Relaxed structures: Pa-3 RuS2(100) on Pbca PdS2(001)

1 cell of RuS2(100) on 1 of PdS2(001), with [001] along [100]; the film is strained by −1.1% and −2.5% in the plane and +0.7% along its normal. The learned potential PET-MAD placed the film on the substrate, for up to three pairs of terminations. DFT then relaxed up to 6 Å on each side of the interface, with the rest of the substrate held and the rest of the film rigid, and the same atoms of each slab alone.

The interface (12 Pd, 16 Ru and 56 S atoms), relaxed in r2SCAN+rVV10:
84
Lattice="5.4799 0 0 0 5.5589 0 0 0 56" pbc="T T F"
S 3.313 2.149 6.519
S 4.91 4.926 6.519
Pd 5.473 2.764 7.168
Pd 2.749 5.544 7.165
S 0.579 0.596 7.751
S 2.164 3.379 7.75
S 3.317 0.614 10.261
S 4.904 3.392 10.261
Pd 0 0 10.868
Pd 2.74 2.779 10.868
S 0.574 2.168 11.485
S 2.166 4.947 11.485
S 3.314 2.168 14.023
S 4.906 4.947 14.023
Pd 2.74 0 14.639
Pd 0 2.779 14.639
S 0.574 0.612 15.256
S 2.166 3.391 15.256
S 3.314 0.612 17.794
S 4.906 3.391 17.794
Pd 0 0 18.411
Pd 2.74 2.779 18.411
S 0.574 2.168 19.028
S 2.166 4.947 19.028
S 3.314 2.168 21.565
S 4.906 4.947 21.565
Pd 2.738 0.001 22.174
Pd 0 2.782 22.175
S 0.578 0.617 22.799
S 2.16 3.398 22.798
S 3.335 0.814 25.229
S 4.878 3.526 25.325
Pd 5.454 0.174 25.926
Pd 2.728 2.967 25.95
S 0.482 2.28 26.647
S 2.242 5.223 26.565
S 3.136 3.031 28.547
S 0.32 4.606 28.564
Ru 5.253 2.467 29.122
Ru 2.45 5.189 29.11
S 4.614 0.289 29.733
S 1.904 1.805 29.736
S 4.658 3.043 31.276
S 1.917 4.594 31.268
Ru 2.523 2.423 31.927
Ru 5.257 5.215 31.925
S 3.133 0.277 32.57
S 0.394 1.803 32.569
S 3.136 3.051 34.105
S 0.393 4.586 34.103
Ru 5.266 2.433 34.745
Ru 2.526 5.209 34.746
S 4.66 0.277 35.388
S 1.918 1.807 35.389
S 4.66 3.056 36.933
S 1.917 4.586 36.93
Ru 2.53 2.428 37.574
Ru 5.266 5.208 37.575
S 3.133 0.271 38.217
S 0.396 1.805 38.217
S 3.136 3.051 39.763
S 0.393 4.586 39.761
Ru 5.266 2.433 40.403
Ru 2.526 5.209 40.404
S 4.66 0.277 41.046
S 1.918 1.807 41.047
S 4.66 3.056 42.59
S 1.917 4.586 42.588
Ru 2.53 2.428 43.232
Ru 5.266 5.208 43.233
S 3.133 0.271 43.875
S 0.396 1.805 43.874
S 3.133 3.057 45.414
S 0.393 4.577 45.413
Ru 5.265 2.414 46.064
Ru 2.525 5.219 46.066
S 4.638 0.268 46.716
S 1.897 1.807 46.716
S 4.591 3.046 48.258
S 1.849 4.585 48.259
Ru 2.435 2.393 48.772
Ru 5.172 5.233 48.773
S 3.069 0.265 49.495
S 0.329 1.806 49.494

The strained slab of Pa-3 RuS2(100) alone (16 Ru and 32 S atoms), relaxed in r2SCAN+rVV10:
48
Lattice="5.4799 0 0 0 5.5589 0 0 0 34.56" pbc="T T F"
S 3.071 3.034 6.765
S 0.332 4.592 6.764
Ru 5.161 2.448 7.491
Ru 2.421 5.179 7.491
S 4.583 0.261 8.018
S 1.843 1.806 8.019
S 4.629 3.048 9.552
S 1.889 4.579 9.552
Ru 2.51 2.427 10.207
Ru 5.249 5.201 10.207
S 3.119 0.273 10.862
S 0.379 1.796 10.861
S 3.124 3.045 12.394
S 0.381 4.58 12.392
Ru 5.254 2.427 13.035
Ru 2.514 5.203 13.036
S 4.648 0.271 13.678
S 1.906 1.802 13.679
S 4.649 3.05 15.222
S 1.905 4.58 15.22
Ru 2.518 2.422 15.864
Ru 5.254 5.202 15.865
S 3.122 0.265 16.507
S 0.384 1.799 16.506
S 3.124 3.045 18.052
S 0.381 4.58 18.05
Ru 5.254 2.427 18.693
Ru 2.514 5.203 18.694
S 4.648 0.271 19.335
S 1.906 1.802 19.337
S 4.649 3.05 20.88
S 1.905 4.58 20.878
Ru 2.518 2.422 21.522
Ru 5.254 5.202 21.523
S 3.122 0.265 22.164
S 0.384 1.799 22.164
S 3.121 3.051 23.704
S 0.381 4.572 23.703
Ru 5.253 2.409 24.354
Ru 2.513 5.214 24.355
S 4.626 0.263 25.006
S 1.885 1.801 25.006
S 4.58 3.04 26.548
S 1.837 4.579 26.549
Ru 2.423 2.387 27.062
Ru 5.16 5.227 27.062
S 3.057 0.259 27.785
S 0.317 1.8 27.784
